Relaxed structures from a DFT study of interstitial H at the metastable form of the coincidence interface of Al3Sc(111) with N-terminated wurtzite AlN(000-1)

They can include metastable forms and reference structures, such as a clean host or a free molecule. Learned potentials proposed many of the starting structures, and made any amorphous part.

A periodic cell (Al133HN52Sc27), relaxed in r2SCAN with the first 42 atoms held:
213
Lattice="11.5584 0 0 -5.7792 10.0099 0 0.3894 -1.8111 26.6901" pbc="T T T"
Al 9.42 2.101 21.526
N 1.853 -0.724 21.648
N 4.977 0.054 21.647
N 8.051 0.807 21.589
N -0.331 1.564 21.59
N 5.889 3.166 21.634
N -2.583 3.933 21.593
N 0.543 4.616 21.643
N 3.635 5.432 21.63
N -1.694 6.969 21.648
N 4.478 8.525 21.636
N 2.796 2.352 21.708
N 6.724 6.248 21.71
N 1.389 7.705 21.703
Al 0.049 -0.235 22.244
Al 3.196 0.533 22.243
Al 6.301 1.373 22.24
Al -1.216 5.163 22.246
Al 1.875 5.885 22.248
Al 4.902 6.737 22.244
Al -3.457 7.501 22.243
Al -0.384 8.271 22.239
Al 8.496 -0.977 22.255
Al 0.986 2.839 22.268
Al 4.128 3.683 22.251
Al 7.207 4.435 22.262
Al 2.168 -0.406 24.785
Al 5.074 -0.422 24.788
Al 5.026 4.549 24.825
Al 2.16 4.64 24.823
Al -2.169 7.077 24.792
Al 3.672 7.075 24.819
Al 8.001 -0.41 24.886
Al 10.89 -0.394 24.856
Al 6.504 2.029 24.861
Al 0.692 2.117 24.888
Sc 3.564 2.085 24.885
Al 7.94 4.536 24.891
Al -0.761 4.61 24.861
Sc 6.538 7.043 24.883
Sc 0.753 7.132 24.888
Sc 9.395 2.08 24.975
Al 3.228 2.213 0.537
Al 1.768 4.743 0.544
Al 4.666 4.707 0.525
Al 0.321 7.232 0.522
Al 6.098 7.201 0.539
Al -3.997 9.735 0.537
Al -1.123 9.727 0.535
Al 1.804 9.724 0.538
Al 4.682 9.732 0.519
Sc 0.359 2.244 0.577
Sc 6.12 2.185 0.574
Al 9.022 2.21 0.573
Al -1.117 4.744 0.579
Al 7.538 4.706 0.576
Sc -2.589 7.234 0.58
Sc 3.224 7.224 0.579
Sc 3.217 0.544 2.914
Al 6.109 0.539 2.92
Sc 9.007 0.536 2.914
Al 0.335 0.553 2.922
Al 4.661 3.043 2.923
Al 7.555 3.045 2.937
Al -1.112 3.054 2.939
Al 1.78 3.057 2.92
Sc 6.098 5.546 2.924
Al -2.568 5.554 2.945
Sc 0.33 5.562 2.922
Al 3.216 5.553 2.932
Al 4.663 8.044 2.924
Al -4.013 8.05 2.92
Al -1.123 8.054 2.924
Al 1.777 8.051 2.926
Al 1.765 1.374 5.283
Al 4.661 1.369 5.283
Al 7.552 1.367 5.28
Al 10.439 1.369 5.287
Al 0.329 3.893 5.293
Sc 3.214 3.873 5.301
Al 6.097 3.887 5.298
Sc 8.988 3.882 5.329
Al -1.12 6.378 5.314
Al 1.766 6.379 5.311
Al 4.657 6.375 5.314
Al 7.534 6.38 5.313
Al -2.577 8.866 5.287
Sc 0.322 8.872 5.277
Al 3.217 8.872 5.29
Sc 6.099 8.875 5.275
Al 1.789 -0.259 7.64
Al 4.591 -0.302 7.643
Al 7.521 -0.3 7.638
Al 10.446 -0.271 7.644
Sc 6.137 2.205 7.61
Sc 0.32 2.257 7.631
Al 3.238 2.152 7.691
Al 8.999 2.221 7.676
Al -1.126 4.723 7.708
Al 1.785 4.712 7.685
Al 4.67 4.697 7.689
Al 7.53 4.721 7.726
Sc -2.604 7.183 7.7
Al 0.29 7.22 7.687
Sc 3.201 7.23 7.696
Al 6.096 7.245 7.712
Al 5.931 0.333 9.836
Al 0.436 0.652 9.885
Sc 8.939 0.551 10.021
Al 4.69 2.76 10.008
Al 1.974 2.982 10.021
Al 3.209 5.535 10.007
Al 4.646 8.15 10.049
Al -4.068 8.32 10.024
Al 7.622 3.047 10.07
Al -1.12 3.061 10.057
Al -2.573 5.529 10.144
Sc 0.347 5.492 10.099
Al -1.279 8.072 10.071
Al 1.649 8.055 10.117
Sc 6.071 5.572 10.185
Sc 3.24 0.465 11.96
H 5.552 5.209 12.1
Sc 0.05 -0.536 12.307
Sc 6.404 1.475 12.277
Al 0.693 2.729 12.334
Sc 3.723 3.926 12.272
Al -3.243 7.38 12.325
Al 9.383 2.185 12.437
Al 7.599 4.407 12.405
Al -1.248 4.932 12.431
Al 1.855 6.239 12.426
Al 4.551 6.75 12.424
Al -0.111 8.478 12.405
Al 2.784 9.025 12.461
N 3.204 0.562 14.16
N 0.961 2.872 14.28
N 4.067 3.666 14.329
N 7.211 4.433 14.305
N 4.965 6.739 14.336
N -3.445 7.463 14.251
N -0.349 8.247 14.314
N 8.521 -0.953 14.42
N 0.088 -0.228 14.382
N 6.331 1.381 14.372
N 9.429 2.085 14.391
N -1.225 5.17 14.355
N 1.84 5.978 14.364
Al 1.903 -0.722 14.794
Al 4.971 0.068 14.782
Al 2.752 2.332 14.795
Al 6.746 6.223 14.822
Al -1.665 6.966 14.843
Al 8.09 0.837 14.916
Al -0.357 1.57 14.871
Al 5.85 3.175 14.855
Al -2.569 3.89 14.872
Al 0.546 4.668 14.854
Al 3.624 5.463 14.878
Al 1.411 7.764 14.895
Al 4.517 8.52 14.899
N 1.891 -0.73 16.716
N 4.964 0.052 16.714
N 2.756 2.34 16.711
N 6.754 6.226 16.731
N -1.692 6.98 16.747
N 8.092 0.833 16.833
N -0.357 1.592 16.8
N 5.861 3.16 16.756
N -2.582 3.897 16.8
N 0.543 4.657 16.76
N 3.635 5.447 16.775
N 1.404 7.749 16.785
N 4.525 8.511 16.791
Al 8.522 -0.993 17.306
Al 0.105 -0.23 17.265
Al 3.2 0.558 17.283
Al 6.281 1.349 17.264
Al 9.428 2.108 17.344
Al 1.003 2.87 17.288
Al 4.075 3.64 17.279
Al 7.186 4.44 17.291
Al -1.229 5.192 17.283
Al 1.856 5.954 17.309
Al 4.979 6.719 17.307
Al -3.466 7.491 17.29
Al -0.37 8.275 17.293
N 8.505 -1.011 19.203
N 0.1 -0.24 19.172
N 3.191 0.561 19.194
N 6.269 1.345 19.172
N 1.02 2.865 19.189
N 4.084 3.639 19.189
N 7.179 4.454 19.191
N -1.225 5.203 19.182
N 1.856 5.944 19.208
N 4.971 6.721 19.207
N -3.472 7.488 19.199
N -0.366 8.271 19.202
N 9.424 2.106 19.337
Al 1.869 -0.732 19.745
Al 4.961 0.052 19.745
Al 8 0.753 19.678
Al -0.253 1.55 19.683
Al 5.862 3.15 19.738
Al -2.604 4.007 19.688
Al 0.543 4.65 19.749
Al 3.637 5.433 19.737
Al -1.69 6.989 19.745
Al 4.513 8.513 19.74
Al 2.786 2.356 19.775
Al 6.734 6.238 19.779
Al 1.397 7.719 19.771

A periodic cell (Al133HN52Sc27), relaxed in r2SCAN with the first 42 atoms held:
213
Lattice="11.5584 0 0 -5.7792 10.0099 0 0.3894 -1.8111 26.6901" pbc="T T T"
Al 9.42 2.101 21.526
N 1.853 -0.724 21.648
N 4.977 0.054 21.647
N 8.051 0.807 21.589
N -0.331 1.564 21.59
N 5.889 3.166 21.634
N -2.583 3.933 21.593
N 0.543 4.616 21.643
N 3.635 5.432 21.63
N -1.694 6.969 21.648
N 4.478 8.525 21.636
N 2.796 2.352 21.708
N 6.724 6.248 21.71
N 1.389 7.705 21.703
Al 0.049 -0.235 22.244
Al 3.196 0.533 22.243
Al 6.301 1.373 22.24
Al -1.216 5.163 22.246
Al 1.875 5.885 22.248
Al 4.902 6.737 22.244
Al -3.457 7.501 22.243
Al -0.384 8.271 22.239
Al 8.496 -0.977 22.255
Al 0.986 2.839 22.268
Al 4.128 3.683 22.251
Al 7.207 4.435 22.262
Al 2.168 -0.406 24.785
Al 5.074 -0.422 24.788
Al 5.026 4.549 24.825
Al 2.16 4.64 24.823
Al -2.169 7.077 24.792
Al 3.672 7.075 24.819
Al 8.001 -0.41 24.886
Al 10.89 -0.394 24.856
Al 6.504 2.029 24.861
Al 0.692 2.117 24.888
Sc 3.564 2.085 24.885
Al 7.94 4.536 24.891
Al -0.761 4.61 24.861
Sc 6.538 7.043 24.883
Sc 0.753 7.132 24.888
Sc 9.395 2.08 24.975
Al 3.236 2.225 0.537
Al 4.674 4.72 0.521
Al 1.775 4.757 0.541
Al 0.329 7.244 0.521
Al 6.108 7.214 0.538
Al -3.988 9.748 0.533
Al -1.115 9.739 0.534
Al 1.813 9.737 0.536
Al 4.692 9.745 0.517
Sc 6.129 2.199 0.573
Al 9.032 2.223 0.573
Sc 0.368 2.256 0.577
Al 7.547 4.72 0.574
Al -1.108 4.756 0.576
Sc -2.581 7.247 0.579
Sc 3.233 7.238 0.577
Al 0.352 0.575 2.92
Sc 3.234 0.568 2.91
Al 6.127 0.563 2.915
Sc 9.024 0.559 2.908
Al -1.096 3.077 2.938
Al 1.794 3.079 2.919
Al 4.677 3.067 2.92
Al 7.572 3.069 2.935
Al -2.55 5.578 2.944
Sc 0.346 5.585 2.919
Al 3.232 5.576 2.928
Sc 6.112 5.57 2.917
Al -3.994 8.074 2.918
Al -1.107 8.078 2.919
Al 1.795 8.074 2.922
Al 4.68 8.068 2.92
Al 1.789 1.411 5.283
Al 4.688 1.408 5.277
Al 7.577 1.403 5.271
Al 10.46 1.404 5.287
Al 0.354 3.929 5.298
Sc 3.238 3.911 5.291
Al 6.121 3.928 5.292
Sc 9.016 3.921 5.328
Al -1.094 6.415 5.309
Al 1.79 6.413 5.308
Al 4.682 6.41 5.306
Al 7.56 6.416 5.306
Al -2.55 8.9 5.279
Sc 0.345 8.903 5.271
Al 3.242 8.905 5.284
Sc 6.125 8.909 5.269
Al 7.567 -0.255 7.606
Al 1.821 -0.212 7.636
Al 4.631 -0.246 7.621
Al 10.483 -0.234 7.637
Sc 0.343 2.294 7.636
Sc 6.173 2.264 7.604
Al 3.261 2.202 7.68
Al 9.032 2.264 7.669
Al 1.813 4.748 7.695
Al 4.695 4.735 7.685
Al -1.086 4.775 7.719
Al 7.567 4.772 7.717
Sc -2.562 7.239 7.692
Al 0.331 7.275 7.69
Sc 3.247 7.259 7.694
Al 6.136 7.29 7.696
Al 6.002 0.415 9.764
Al 0.467 0.688 9.897
Sc 8.985 0.598 10.002
Al 4.714 2.832 9.999
Al 1.99 3.03 10.006
Al 3.274 5.566 10.045
Al 1.73 8.118 10.037
Al 4.674 8.187 10.047
Al -4.023 8.358 10.033
Al -1.086 3.12 10.091
Al 7.661 3.107 10.084
Al -2.542 5.598 10.129
Sc 0.371 5.58 10.13
Sc 6.14 5.641 10.138
Al -1.261 8.193 10.063
Sc 3.126 0.531 11.946
Sc 0.045 -0.518 12.31
Sc 6.395 1.462 12.254
Al 0.718 2.679 12.333
Sc 3.666 3.885 12.295
Al -3.447 7.263 12.336
Al 9.326 2.221 12.427
Al 7.482 4.461 12.435
Al -1.307 4.941 12.433
Al 1.919 6.259 12.44
Al 4.706 6.682 12.431
Al -0.125 8.179 12.386
Al 2.8 8.996 12.436
H 6.746 -0.479 12.48
N 3.194 0.535 14.148
N 0.942 2.856 14.281
N 4.053 3.644 14.341
N -3.474 7.439 14.267
N -0.374 8.219 14.291
N 8.514 -0.971 14.395
N 0.073 -0.241 14.386
N 6.302 1.356 14.364
N 9.41 2.077 14.379
N 7.192 4.405 14.356
N -1.238 5.153 14.356
N 1.849 5.955 14.372
N 4.954 6.712 14.373
Al 1.887 -0.744 14.795
Al 4.956 0.039 14.788
Al 2.737 2.309 14.796
Al -1.694 6.947 14.841
Al 8.073 0.818 14.9
Al -0.378 1.558 14.871
Al 5.831 3.145 14.866
Al -2.585 3.874 14.88
Al 0.536 4.655 14.851
Al 3.621 5.441 14.896
Al 6.729 6.197 14.851
Al 1.405 7.746 14.888
Al 4.504 8.499 14.895
N 1.881 -0.743 16.717
N 4.952 0.032 16.714
N 2.744 2.323 16.712
N -1.702 6.968 16.746
N 8.081 0.819 16.823
N -0.37 1.581 16.799
N 5.848 3.138 16.767
N -2.588 3.883 16.809
N 0.535 4.646 16.758
N 3.626 5.429 16.79
N 6.745 6.213 16.754
N 1.392 7.739 16.777
N 4.512 8.5 16.79
Al 8.512 -1.003 17.304
Al 0.094 -0.241 17.262
Al 3.189 0.544 17.286
Al 6.272 1.332 17.266
Al 9.417 2.095 17.345
Al 0.992 2.858 17.287
Al 4.064 3.623 17.286
Al 7.176 4.423 17.293
Al -1.237 5.18 17.283
Al 1.848 5.943 17.308
Al 4.969 6.709 17.311
Al -3.475 7.479 17.295
Al -0.379 8.259 17.297
N 8.499 -1.017 19.202
N 0.095 -0.247 19.171
N 3.187 0.554 19.195
N 6.265 1.334 19.173
N 1.015 2.859 19.188
N 4.077 3.63 19.194
N 7.173 4.445 19.194
N -1.229 5.197 19.183
N 1.85 5.938 19.208
N 4.965 6.716 19.211
N -3.476 7.482 19.203
N -0.371 8.263 19.203
N 9.419 2.097 19.337
Al 1.865 -0.738 19.746
Al 4.957 0.045 19.746
Al 7.996 0.746 19.681
Al -0.258 1.543 19.683
Al 5.857 3.142 19.738
Al -2.609 4.001 19.686
Al 0.539 4.645 19.749
Al 3.632 5.427 19.737
Al -1.694 6.982 19.747
Al 4.508 8.508 19.74
Al 2.781 2.349 19.776
Al 6.729 6.231 19.777
Al 1.393 7.713 19.772

A periodic cell (Al133HN52Sc27), relaxed in r2SCAN with the first 42 atoms held:
213
Lattice="11.5584 0 0 -5.7792 10.0099 0 0.3894 -1.8111 26.6901" pbc="T T T"
Al 9.42 2.101 21.526
N 1.853 -0.724 21.648
N 4.977 0.054 21.647
N 8.051 0.807 21.589
N -0.331 1.564 21.59
N 5.889 3.166 21.634
N -2.583 3.933 21.593
N 0.543 4.616 21.643
N 3.635 5.432 21.63
N -1.694 6.969 21.648
N 4.478 8.525 21.636
N 2.796 2.352 21.708
N 6.724 6.248 21.71
N 1.389 7.705 21.703
Al 0.049 -0.235 22.244
Al 3.196 0.533 22.243
Al 6.301 1.373 22.24
Al -1.216 5.163 22.246
Al 1.875 5.885 22.248
Al 4.902 6.737 22.244
Al -3.457 7.501 22.243
Al -0.384 8.271 22.239
Al 8.496 -0.977 22.255
Al 0.986 2.839 22.268
Al 4.128 3.683 22.251
Al 7.207 4.435 22.262
Al 2.168 -0.406 24.785
Al 5.074 -0.422 24.788
Al 5.026 4.549 24.825
Al 2.16 4.64 24.823
Al -2.169 7.077 24.792
Al 3.672 7.075 24.819
Al 8.001 -0.41 24.886
Al 10.89 -0.394 24.856
Al 6.504 2.029 24.861
Al 0.692 2.117 24.888
Sc 3.564 2.085 24.885
Al 7.94 4.536 24.891
Al -0.761 4.61 24.861
Sc 6.538 7.043 24.883
Sc 0.753 7.132 24.888
Sc 9.395 2.08 24.975
Al 3.232 2.215 0.537
Al 1.771 4.746 0.543
Al 4.668 4.709 0.523
Al 0.325 7.235 0.521
Al 6.102 7.204 0.538
Al -3.993 9.738 0.536
Al -1.12 9.73 0.535
Al 1.808 9.727 0.537
Al 4.686 9.735 0.519
Sc 0.363 2.246 0.576
Sc 6.123 2.188 0.573
Al 9.026 2.213 0.573
Al -1.113 4.746 0.578
Al 7.542 4.708 0.576
Sc -2.586 7.236 0.578
Sc 3.227 7.227 0.578
Sc 3.224 0.55 2.914
Al 6.116 0.545 2.918
Sc 9.013 0.541 2.913
Al 0.341 0.558 2.921
Al 4.668 3.048 2.922
Al 7.561 3.049 2.936
Al -1.106 3.059 2.938
Al 1.786 3.062 2.92
Al -2.561 5.559 2.942
Sc 0.337 5.567 2.921
Al 3.222 5.557 2.93
Sc 6.103 5.551 2.921
Al 4.669 8.05 2.923
Al -4.007 8.056 2.917
Al -1.116 8.059 2.921
Al 1.784 8.056 2.925
Al 1.775 1.382 5.283
Al 4.673 1.379 5.284
Al 7.562 1.375 5.282
Al 10.446 1.377 5.287
Al 0.34 3.901 5.293
Sc 3.224 3.881 5.298
Al 6.107 3.895 5.295
Sc 8.999 3.89 5.329
Al -1.108 6.385 5.306
Al 1.777 6.387 5.312
Al 4.667 6.383 5.312
Al 7.543 6.386 5.305
Al -2.565 8.873 5.279
Sc 0.332 8.879 5.272
Al 3.225 8.879 5.291
Sc 6.11 8.884 5.272
Al 4.606 -0.292 7.633
Al 7.53 -0.292 7.634
Al 10.453 -0.263 7.645
Al 1.801 -0.248 7.638
Sc 6.154 2.223 7.62
Sc 0.332 2.264 7.631
Al 3.253 2.161 7.69
Al 9.01 2.235 7.679
Al -1.108 4.73 7.704
Al 1.801 4.716 7.69
Al 4.68 4.704 7.685
Al 7.548 4.735 7.711
Sc -2.588 7.196 7.682
Al 0.307 7.228 7.682
Sc 3.219 7.229 7.709
Al 6.109 7.262 7.692
Al 5.933 0.349 9.821
Al 0.431 0.642 9.876
Sc 8.928 0.566 10.017
Al 4.694 2.791 10.009
Al 1.981 2.979 10.015
Al 3.254 5.533 10.049
Al -4.042 8.332 10.024
Al -1.102 3.068 10.058
Al 7.638 3.078 10.089
Sc 0.366 5.494 10.102
Al -2.557 5.554 10.086
Sc 6.113 5.614 10.122
Al -1.262 8.087 10.054
Al 1.657 8.073 10.107
Al 4.643 8.162 10.063
Sc 3.243 0.457 11.96
Sc 0.061 -0.527 12.313
Sc 6.367 1.484 12.27
Al 0.713 2.656 12.333
Sc 3.66 3.864 12.301
Al -3.335 7.315 12.331
Al 9.479 1.986 12.409
Al 7.297 4.554 12.413
Al -1.202 5.148 12.411
Al 1.863 6.26 12.419
Al 4.679 6.66 12.417
Al -0.11 8.468 12.401
Al 2.828 8.983 12.446
H -2.536 3.896 12.462
N 3.194 0.553 14.168
N 9.418 2.091 14.345
N 0.959 2.872 14.28
N 4.056 3.655 14.347
N 7.203 4.424 14.323
N -1.235 5.174 14.329
N -3.462 7.464 14.27
N -0.351 8.243 14.312
N 8.525 -0.958 14.407
N 0.084 -0.237 14.392
N 6.327 1.376 14.366
N 1.845 5.973 14.352
N 4.959 6.725 14.36
Al 1.896 -0.728 14.807
Al 4.966 0.063 14.777
Al 2.742 2.319 14.807
Al 0.541 4.666 14.842
Al 6.739 6.223 14.843
Al -1.679 6.974 14.839
Al 8.085 0.832 14.902
Al -0.362 1.568 14.859
Al 5.838 3.163 14.861
Al -2.576 3.889 14.857
Al 3.621 5.455 14.885
Al 1.412 7.761 14.888
Al 4.514 8.508 14.899
N 1.887 -0.732 16.725
N 4.961 0.049 16.712
N 2.748 2.335 16.718
N 0.536 4.658 16.749
N 6.751 6.221 16.745
N -1.696 6.977 16.743
N 8.092 0.832 16.82
N -0.367 1.592 16.789
N 5.857 3.153 16.759
N -2.582 3.892 16.786
N 3.628 5.441 16.781
N 1.402 7.747 16.779
N 4.52 8.507 16.792
Al 8.52 -0.995 17.303
Al 0.099 -0.231 17.262
Al 3.198 0.554 17.287
Al 6.279 1.344 17.263
Al 9.424 2.106 17.345
Al 0.994 2.869 17.284
Al 4.069 3.635 17.282
Al 7.184 4.433 17.29
Al -1.233 5.19 17.281
Al 1.851 5.952 17.308
Al 4.973 6.716 17.31
Al -3.469 7.488 17.294
Al -0.372 8.272 17.29
N 8.502 -1.011 19.201
N 0.097 -0.24 19.171
N 3.19 0.56 19.197
N 6.269 1.341 19.171
N 1.016 2.865 19.185
N 4.082 3.636 19.191
N 7.179 4.45 19.19
N -1.228 5.201 19.18
N 1.852 5.942 19.207
N 4.968 6.72 19.209
N -3.473 7.486 19.201
N -0.368 8.269 19.199
N 9.422 2.105 19.334
Al 1.867 -0.733 19.745
Al 4.96 0.05 19.745
Al 7.998 0.751 19.68
Al -0.255 1.549 19.684
Al 5.861 3.147 19.738
Al -2.606 4.006 19.69
Al 0.541 4.649 19.75
Al 3.634 5.431 19.738
Al -1.691 6.987 19.746
Al 4.511 8.513 19.74
Al 2.784 2.355 19.775
Al 6.732 6.236 19.778
Al 1.395 7.718 19.771

A slab (Al133HN52Sc27, net moment 5.2 μB), relaxed in r2SCAN with the first 42 atoms held:
213
Lattice="11.5584 0 0 -5.7792 10.0099 0 0 0 37.69" pbc="T T F"
N 8.051 0.807 13.53
N -0.331 1.564 13.531
Al 9.42 2.101 13.467
N 8.975 3.933 13.534
N 4.977 0.054 13.588
N 2.796 2.352 13.649
N 5.889 3.166 13.575
N 0.543 4.616 13.584
N 3.635 5.432 13.571
N -1.694 6.969 13.589
N 1.389 7.705 13.645
N 4.478 8.525 13.577
N -3.926 9.286 13.589
N 6.724 6.248 13.651
Al 3.196 0.533 14.184
Al 6.301 1.373 14.181
Al 0.986 2.839 14.209
Al 4.128 3.683 14.192
Al 7.207 4.435 14.203
Al -1.216 5.163 14.187
Al 1.875 5.885 14.189
Al 4.902 6.737 14.185
Al -3.457 7.501 14.184
Al -0.384 8.271 14.18
Al 2.717 9.033 14.196
Al 5.828 9.775 14.185
Al -2.169 7.077 16.733
Al -3.611 9.604 16.727
Al -0.705 9.588 16.729
Al 6.504 2.029 16.802
Al 0.692 2.117 16.83
Sc 3.564 2.085 16.826
Al 5.026 4.549 16.766
Al 7.94 4.536 16.832
Al -0.761 4.61 16.803
Al 2.16 4.64 16.764
Sc 6.538 7.043 16.824
Sc 0.753 7.132 16.829
Al 3.672 7.075 16.76
Al 2.222 9.6 16.828
Al 5.111 9.616 16.797
Sc 9.395 2.08 16.916
H -0.369 8.269 5.305
N -0.374 8.261 6.329
N 3.188 0.556 6.522
N 4.071 3.636 6.54
N -1.261 5.183 6.522
N 1.839 5.944 6.541
N 4.951 6.732 6.504
N -3.484 7.503 6.54
N 6.305 1.321 6.563
N 7.188 4.418 6.556
N 2.735 9.038 6.564
N 0.946 2.851 6.731
N 9.412 2.102 6.845
N 5.839 9.81 6.777
Al 4.967 0.089 6.856
Al 8.047 0.814 6.881
Al -0.36 1.577 6.899
Al 2.701 2.324 6.869
Al 5.872 3.066 6.867
Al 9.016 3.927 6.879
Al 0.463 4.626 6.864
Al 3.667 5.48 6.864
Al 6.674 6.239 6.859
Al -1.684 6.928 6.861
Al 1.415 7.775 6.874
Al 4.519 8.507 6.862
Al -3.945 9.337 6.886
N 4.964 0.004 8.8
N 2.823 2.342 8.816
N 5.851 3.177 8.803
N 0.535 4.726 8.82
N 3.604 5.416 8.806
N 6.76 6.228 8.796
N -1.702 7.022 8.788
N 1.361 7.732 8.787
N 4.456 8.474 8.846
N -3.874 9.256 8.834
N 8.049 0.785 8.92
Al 9.379 2.112 8.86
N 8.929 3.953 8.885
N -0.385 1.603 9.089
Al 1.011 2.904 9.105
Al 5.844 9.752 9.085
Al 6.27 1.333 9.193
Al -1.246 5.217 9.213
Al 4.952 6.713 9.228
Al 3.211 0.542 9.264
Al 4.081 3.644 9.3
Al 7.17 4.448 9.296
Al 1.844 5.96 9.298
Al -3.465 7.49 9.301
Al -0.382 8.264 9.318
Al 2.713 9.002 9.264
N 1.032 2.897 11.135
N 5.862 9.735 11.127
N 3.185 0.558 11.205
N 6.25 1.353 11.155
Al -0.341 1.576 11.229
N 4.084 3.647 11.212
N 7.16 4.455 11.207
N -1.231 5.208 11.164
N 1.858 5.959 11.213
N 4.962 6.708 11.182
N -3.475 7.478 11.221
N -0.369 8.262 11.227
N 2.706 8.99 11.198
N 9.386 2.116 11.447
Al 8.023 0.791 11.53
Al 8.959 3.962 11.561
Al 0.536 4.641 11.639
Al 4.51 8.519 11.621
Al -3.946 9.29 11.64
Al 4.958 0.062 11.658
Al 2.753 2.358 11.659
Al 5.859 3.142 11.66
Al 3.635 5.439 11.657
Al 6.722 6.235 11.686
Al -1.698 6.97 11.671
Al 1.399 7.726 11.697
Sc 0.755 0.442 19.227
Al 3.626 0.398 19.17
Sc 6.515 0.378 19.222
Al 9.419 0.395 19.205
Al -0.713 2.944 19.207
Al 2.157 2.945 19.175
Al 5.07 2.906 19.156
Al 7.924 2.908 19.206
Sc -2.198 5.431 19.224
Al 0.716 5.418 19.154
Sc 3.618 5.419 19.229
Al 6.492 5.393 19.174
Al -3.597 7.938 19.171
Al -0.733 7.923 19.17
Al 2.206 7.92 19.174
Al 5.071 7.935 19.152
Al -0.704 1.249 21.568
Al 5.064 1.242 21.563
Al 7.951 1.24 21.565
Al 2.179 1.252 21.567
Sc 6.501 3.747 21.554
Al -2.165 3.76 21.567
Sc 0.731 3.761 21.554
Al 3.617 3.755 21.568
Al 5.064 6.248 21.565
Al -3.61 6.255 21.561
Al -0.719 6.258 21.555
Al 2.182 6.253 21.561
Sc 3.63 8.749 21.552
Al -5.04 8.761 21.562
Sc -2.159 8.755 21.551
Al 0.731 8.753 21.56
Al 0.734 2.079 23.925
Sc 3.624 2.081 23.95
Al 6.508 2.08 23.92
Sc 9.401 2.084 23.93
Al -0.714 4.588 23.923
Al 2.177 4.588 23.922
Al 5.072 4.582 23.924
Al 7.954 4.582 23.922
Al -2.158 7.093 23.927
Sc 0.727 7.089 23.93
Al 3.627 7.08 23.914
Sc 6.518 7.085 23.936
Al -3.593 9.588 23.933
Al -0.72 9.586 23.927
Al 2.17 9.591 23.915
Al 5.074 9.589 23.923
Sc 0.734 0.41 26.295
Al 3.628 0.403 26.337
Sc 6.507 0.414 26.255
Al 9.396 0.431 26.286
Al -0.716 2.92 26.289
Al 2.176 2.916 26.303
Al 5.082 2.911 26.31
Al 7.957 2.918 26.302
Sc -2.15 5.424 26.261
Al 0.73 5.429 26.303
Sc 3.639 5.419 26.277
Al 6.525 5.418 26.313
Al -3.582 7.93 26.322
Al -0.719 7.923 26.333
Al 2.157 7.915 26.275
Al 5.08 7.921 26.281
Al 8.018 1.272 28.636
Al 9.369 3.743 28.605
Sc 0.712 3.761 28.648
Al 2.244 6.203 28.602
Sc 3.605 8.737 28.57
Al -0.702 1.234 28.671
Al 2.145 1.239 28.693
Al 5.149 1.196 28.749
Sc 6.487 3.737 28.691
Al 3.631 3.764 28.667
Al -3.576 6.246 28.679
Al 5.078 6.246 28.692
Al -0.732 6.269 28.714
Al 0.734 8.715 28.652
Al -5.048 8.773 28.717
Sc -2.18 8.779 28.808
Al 0.963 7.033 30.806
Al 9.547 2.246 30.913
Al 0.752 2.09 31.036
Sc 3.624 2.087 30.969
Al 2.274 4.604 31.003
Al 8.294 4.694 30.997
Al 3.685 7.122 31.035
Sc 6.639 7.062 31.045
Al 5.016 9.644 31.043
Sc 2.032 9.779 31.05
Al 4.96 4.712 31.092
Al -3.847 9.747 31.152
